Relaxed point defects in HfTaN2 (Pbcm)

Each is one defect in a periodic cell, named by the atoms that it adds and removes. Nearby atoms may have rearranged, and its site needn't be the most stable one. Unless it was free, the lattice is the bulk crystal's, which may come from another functional.

As in place of one N atom (AsHf16N31Ta16), relaxed in PBEsol:
64
Lattice="-6.0701 5.2444 -5.4718 -6.0701 5.2444 5.4718 6.0701 5.2444 5.4718" pbc="T T T"
Hf -5.408 5.625 -3.991
N -6.899 6.577 -2.714
N -3.746 6.551 -2.668
Ta -2.301 2.185 -1.361
Ta -3.773 4.811 -1.351
Ta -8.353 7.406 -1.36
Hf -5.296 7.439 -1.357
Ta -2.294 7.423 -1.353
N -0.817 1.313 0.001
N -2.312 3.932 0.005
N -6.866 6.558 0.001
N -3.754 6.558 0.001
N -0.802 6.558 0.001
N -8.381 9.159 0.003
N -5.259 9.183 0
N -2.312 9.183 -0.002
Hf -0.767 3.064 1.359
Hf -5.296 5.677 1.36
Ta -2.293 5.692 1.355
Hf 0.769 5.703 1.365
Hf -6.826 8.298 1.355
Ta -3.773 8.305 1.354
Hf -0.774 8.295 1.352
Hf -5.28 10.928 1.363
Ta -2.301 10.931 1.364
Ta -8.243 10.853 1.503
N -2.281 3.912 2.715
N -6.899 6.539 2.716
N -0.764 6.537 2.712
N -3.746 6.565 2.671
N 2.321 6.558 2.74
N -5.254 9.215 2.72
N -2.316 9.23 2.711
N -3.749 11.802 2.735
N 0.772 3.965 2.763
N -8.386 9.13 2.764
N 0.816 9.144 2.755
N -6.834 11.823 2.762
Ta -3.785 4.657 4.01
Hf -5.408 7.49 3.994
Ta -2.173 7.506 3.972
Hf -0.772 4.812 4.118
Ta 2.295 4.802 4.112
Hf 0.79 7.432 4.112
Hf -6.844 10.065 4.122
Ta -3.776 10.059 4.104
Hf -0.756 10.061 4.12
Hf -5.301 12.657 4.109
As -3.74 6.558 5.473
N -0.783 6.558 5.473
N 2.324 6.558 5.473
N -5.27 9.198 5.474
N -2.311 9.201 5.471
N 0.811 9.176 5.474
N -3.75 11.802 5.473
N -5.27 14.407 5.473
Hf -0.772 8.303 6.828
Ta 2.295 8.314 6.834
Ta -2.283 10.953 6.834
Ta -3.776 13.545 6.842
Ta -3.785 8.458 6.937
N -2.281 9.203 8.231
N 0.772 9.151 8.183
Hf -0.767 10.051 9.587
